Relaxed point defects in PtZn2Ta4 (P6222)

Each is one defect in a periodic cell, named by the atoms that it adds and removes. Nearby atoms may have rearranged, and its site needn't be the most stable one. Unless it was free, the lattice is the bulk crystal's, which may come from another functional.

One Zn vacancy (Pt12Ta48Zn23), relaxed in r2SCAN:
83
Lattice="-10.1234 0 0 5.0617 -8.7671 0 0 0 15.3173" pbc="T T T"
Zn 1.266 -6.576 0.003
Pt -5.062 -4.384 0.003
Pt 0 -4.384 0.009
Zn -1.266 -2.191 0.003
Pt -7.593 0 0.007
Pt -2.531 0 0.013
Ta -5.062 -8.765 1.336
Ta -2.527 -4.383 1.333
Ta 2.527 -4.384 1.333
Ta -5.062 -0.002 1.336
Ta -5.077 -5.844 2.544
Ta -5.047 -2.923 2.544
Ta -2.542 -7.288 2.554
Ta 2.533 -7.298 2.559
Ta -0.011 -5.852 2.558
Ta 0.011 -2.915 2.558
Ta -7.581 -1.479 2.554
Ta -2.533 -1.469 2.559
Ta -5.014 -8.759 3.787
Ta -7.591 -4.38 3.787
Ta -2.533 -4.387 3.787
Ta -5.109 -0.008 3.787
Pt -3.754 -6.682 5.111
Zn -6.311 -6.571 5.106
Zn -1.279 -6.621 5.108
Pt 1.262 -6.579 5.106
Zn -5.062 -4.384 5.107
Zn 0 -4.384 5.104
Zn -3.812 -2.197 5.106
Pt -1.262 -2.188 5.106
Zn -8.845 -2.146 5.108
Pt -6.37 -2.085 5.111
Zn -2.531 0 5.088
Ta -5.045 -8.759 6.437
Ta -2.528 -4.381 6.429
Ta 2.528 -4.386 6.429
Ta -5.078 -0.008 6.437
Ta -2.553 -7.296 7.642
Ta 2.526 -7.311 7.645
Ta -7.57 -1.471 7.642
Ta -2.526 -1.456 7.645
Ta -5.073 -5.83 7.669
Ta -0.003 -5.838 7.656
Ta -5.05 -2.937 7.669
Ta 0.003 -2.929 7.656
Ta -0.004 -8.765 8.884
Ta -7.595 -4.375 8.881
Ta -2.529 -4.392 8.881
Ta -10.119 -0.002 8.884
Zn -3.796 -6.576 10.214
Pt -1.264 -6.578 10.207
Zn 1.267 -6.573 10.205
Pt 3.796 -6.576 10.209
Zn -5.062 -4.384 10.219
Zn 0 -4.384 10.209
Zn -6.327 -2.192 10.214
Pt -3.796 -2.192 10.209
Zn -1.267 -2.194 10.205
Pt 1.264 -2.189 10.207
Zn -7.593 0 10.205
Zn -2.531 0 10.203
Ta -2.53 -4.383 11.541
Ta 2.53 -4.384 11.541
Ta -5.059 -0.001 11.539
Ta -0.003 0.001 11.539
Ta -2.538 -7.304 12.763
Ta 2.525 -7.302 12.761
Ta -5.054 -5.848 12.764
Ta 0.007 -5.848 12.761
Ta -5.069 -2.919 12.764
Ta -0.007 -2.919 12.761
Ta -7.585 -1.463 12.763
Ta -2.525 -1.465 12.761
Ta -2.53 -4.383 13.994
Ta 2.53 -4.384 13.994
Ta -5.061 0.001 13.994
Ta 0 -0.001 13.994
Zn -3.797 -6.575 15.315
Zn -1.264 -6.577 15.315
Zn 3.794 -6.576 15.314
Zn -6.327 -2.192 15.315
Zn -3.794 -2.191 15.314
Zn 1.264 -2.19 15.315
